Relaxed structures: LiCuAl2Se4

Superlattices of LiCuAl2Se4 and LiCuAl2S4 were built with (001) interfaces. Each has n planes of Se and then n of S, and n was varied. Each stands free: its atoms and lattice relaxed, so the two kinds of layer share one in-plane lattice. The two pure crystals are given unstrained, in the same structure.

LiCuAl2Se4 (I-4), relaxed in HSE06 (VASP):
{"group": "I-4", "cell": {"a": 5.717, "c": 10.947}, "sites": [["Al", "2b", 0, 0, 0.5], ["Al", "2c", 0, 0.5, 0.25], ["Cu", "2d", 0, 0.5, 0.75], ["Li", "2a", 0, 0, 0], ["Se", "8g", 0.2362, 0.2463, 0.3734]]}

LiCuAl2Se4 (I-4), relaxed in PBEsol (GPAW):
{"group": "I-4", "cell": {"a": 5.675, "c": 10.975}, "sites": [["Al", "2b", 0, 0, 0.5], ["Al", "2c", 0, 0.5, 0.25], ["Cu", "2d", 0, 0.5, 0.75], ["Li", "2a", 0, 0, 0], ["Se", "8g", 0.2424, 0.2436, 0.3722]]}

LiCuAl2Se2S2 (C2), 1 + 1 superlattice, relaxed in PBEsol (GPAW):
{"group": "C2", "cell": {"a": 7.743, "b": 10.674, "c": 5.478, "beta": 133.95}, "sites": [["Al", "2a", 0, 0.4961, 0], ["Al", "2b", 0, 0.2531, 0.5], ["Cu", "2b", 0, 0.7646, 0.5], ["Li", "2a", 0, 0.9832, 0], ["S", "4c", 0.2302, 0.3728, 0.4711], ["Se", "4c", 0.246, 0.6286, 0.9951]]}

LiCuAl2Se2S2 (C2), 1 + 1 superlattice, relaxed in r2SCAN (VASP):
{"group": "C2", "cell": {"a": 7.779, "b": 10.675, "c": 5.499, "beta": 134.12}, "sites": [["Al", "2a", 0, 0.2535, 0], ["Al", "2b", 0, 0.4953, 0.5], ["Cu", "2a", 0, 0.7644, 0], ["Li", "2b", 0, 0.9851, 0.5], ["S", "4c", 0.2274, 0.373, 0.9702], ["Se", "4c", 0.2466, 0.6278, 0.5008]]}

LiCuAl2Se2S2 (P-4), 2 + 2 superlattice, relaxed in PBEsol (GPAW):
{"group": "P-4", "cell": {"a": 5.533, "c": 10.652}, "sites": [["Al", "1a", 0, 0, 0], ["Al", "1d", 0.5, 0.5, 0.5], ["Al", "2g", 0, 0.5, 0.7401], ["Cu", "1b", 0, 0, 0.5], ["Cu", "1c", 0.5, 0.5, 0], ["Li", "2g", 0, 0.5, 0.2745], ["S", "4h", 0.238, 0.7308, 0.6139], ["Se", "4h", 0.2495, 0.2506, 0.8698]]}

LiCuAl2Se2S2 (P-4), 2 + 2 superlattice, relaxed in r2SCAN (VASP):
{"group": "P-4", "cell": {"a": 5.553, "c": 10.64}, "sites": [["Al", "1a", 0, 0, 0], ["Al", "1d", 0.5, 0.5, 0.5], ["Al", "2g", 0, 0.5, 0.7393], ["Cu", "1b", 0, 0, 0.5], ["Cu", "1c", 0.5, 0.5, 0], ["Li", "2g", 0, 0.5, 0.2729], ["S", "4h", 0.2403, 0.7276, 0.6146], ["Se", "4h", 0.2448, 0.2504, 0.8694]]}

LiCuAl2S4 (I-4), relaxed in HSE06 (VASP):
{"group": "I-4", "cell": {"a": 5.424, "c": 10.378}, "sites": [["Al", "2b", 0, 0, 0.5], ["Al", "2c", 0, 0.5, 0.25], ["Cu", "2d", 0, 0.5, 0.75], ["Li", "2a", 0, 0, 0], ["S", "8g", 0.2316, 0.2461, 0.3733]]}

LiCuAl2S4 (I-4), relaxed in PBEsol (GPAW):
{"group": "I-4", "cell": {"a": 5.38, "c": 10.405}, "sites": [["Al", "2b", 0, 0, 0.5], ["Al", "2c", 0, 0.5, 0.25], ["Cu", "2d", 0, 0.5, 0.75], ["Li", "2a", 0, 0, 0], ["S", "8g", 0.2378, 0.2432, 0.3719]]}
